Relaxed point defects in KBiS2 (R-3m)

Each is one defect in a periodic cell, named by the atoms that it adds and removes. Nearby atoms may have rearranged, and its site needn't be the most stable one. Unless it was free, the lattice is the bulk crystal's, which may come from another functional.

One Bi vacancy (Bi15K16S32, net moment 1 μB), relaxed in r2SCAN+rVV10:
63
Lattice="8.208 -4.7389 -7.3464 0 9.4778 -7.3464 16.416 9.4778 -7.3464" pbc="T T T"
S 20.476 11.797 -19.983
Bi 22.544 13.015 -18.353
S 16.778 9.198 -16.989
S 22.553 10.725 -16.789
S 20.57 14.22 -16.789
S 18.368 10.445 -16.731
K 8.215 4.711 -14.661
K 14.362 8.431 -14.692
K 16.37 11.804 -14.714
K 20.431 11.854 -14.726
K 18.471 15.374 -14.723
K 18.616 8.254 -14.552
S 16.4 2.497 -12.655
S 10.423 12.961 -12.671
S 8.206 2.32 -12.619
S 12.327 2.348 -12.649
S 18.449 5.844 -12.602
S 6.125 5.939 -12.619
S 10.285 5.941 -12.62
S 14.348 6.021 -12.633
S 12.202 9.546 -12.58
S 16.472 9.467 -12.583
S 8.224 9.558 -12.627
S 14.375 13.039 -12.603
Bi 18.323 3.535 -11.193
Bi 10.362 10.756 -11.207
Bi 12.33 14.151 -11.181
Bi 14.413 3.476 -11.096
Bi 8.232 0.085 -11.036
Bi 10.275 3.544 -11.032
Bi 12.244 7.038 -10.998
Bi 8.208 7.143 -11.005
Bi 16.383 7.101 -11.013
Bi 4.193 7.024 -10.919
Bi 14.403 10.667 -10.943
S 10.229 1.233 -9.456
S 14.291 1.245 -9.491
S 8.202 4.741 -9.516
S 16.399 4.711 -9.472
S 12.257 4.767 -9.471
S 12.376 11.825 -9.451
S 6.164 8.218 -9.434
S 10.211 8.267 -9.444
S 14.384 8.301 -9.447
S 18.47 8.292 -9.439
S 16.415 11.794 -9.429
K 10.239 -1.159 -7.373
K 6.208 -1.149 -7.366
K 12.333 2.394 -7.415
K 14.347 5.906 -7.383
K 12.309 9.427 -7.368
K 4.12 9.476 -7.366
K 8.164 9.508 -7.381
K 8.198 2.458 -7.326
K 6.213 5.869 -7.311
K 10.184 5.891 -7.333
S 6.01 3.476 -5.3
S 4.229 0.068 -5.213
S 1.981 3.547 -5.241
Bi 6.052 1.294 -3.86
Bi 4.161 4.741 -3.73
Bi 2.013 1.205 -3.616
S 4.122 2.404 -2.087
